Tetragonal CuIn3P2Se2 from first principles

CuIn3P2Se2 was derived from CuGa3P2Se2 (P-4m2; itself a constructed crystal) by replacing Ga by In.

We optimised the atoms and lattice with plane-wave r2SCAN in our DFT code, keeping the symmetry. We then ran the hybrid HSE06 (our DFT code) on the result. For comparison we relaxed it with PBEsol (our DFT code).

Computing times, on virtual CPUs of a shared AMD EPYC server
Method | k-points | One run
r2SCAN (our DFT code) | 7×7×3 | 82 s on 1 CPU
PBEsol (our DFT code) | 7×7×3 | 35 s on 1 CPU
MS1 (VASP) | 7×7×3 | not given
r2SCAN+rVV10 (our DFT code) | 7×7×3 | 32 s on 1 CPU
B3LYP (VASP) | 4×4×2 | not given
HSE06 (our DFT code) | 4×4×2 | 96 s on 1 CPU
One run is the wall time to compute the 8-atom cell from scratch, at fixed geometry with those k-points, plus any analysis of its bands, orbitals and charges, which differs between methods.

The formation energy's elemental references include orthorhombic P. For the thermal conductivity, force constants were fitted to randomly displaced supercells, with k-meshes of their own, for the phonons' Boltzmann equation with three-phonon, four-phonon and isotope scattering. The crystal is perfect, ordered and at its 0 K volume, and conduction and scattering by electrons are left out. With r2SCAN or PBEsol, half of about 90 measured crystals came within a fifth and nine in ten within a factor of 2, not counting the softest and most anharmonic, for which no value is given. Where a gap was too narrow for Born charges, long-range dipole forces are left out, which in tests changed a value by up to about 10%. A learned potential lacks long-range dipole forces, and is typically 10 to 25% from DFT.

Property | Method and value
Band gap (eV) | r2SCAN gives 0.18, HSE06 gives 0.87, PBEsol gives 0.00
Formation energy (eV/atom) | r2SCAN gives −0.465, PBEsol gives −0.304
Volume per atom (Å³) | r2SCAN gives 25.18, PBEsol gives 24.75
Mean lattice thermal conductivity at 300 K (W/(m K)) | r2SCAN gives 9.92, PBEsol gives 12.35

The r2SCAN gap is so narrow that the bands may be crossed or inverted.

At 0 K, r2SCAN finds no imaginary vibration at the zone centre.

The crystal is tetragonal (P-4m2). Its primitive cell in POSCAR format:
CuIn3P2Se2
1.0
4.1576 0 0
0 4.1576 0
0 0 11.6522
P Cu In Se
2 1 3 2
Direct
0 0.5 0.3725
0.5 0 0.6275
0 0 0
0 0 0.5
0.5 0.5 0.2458
0.5 0.5 0.7542
0 0.5 0.8918
0.5 0 0.1082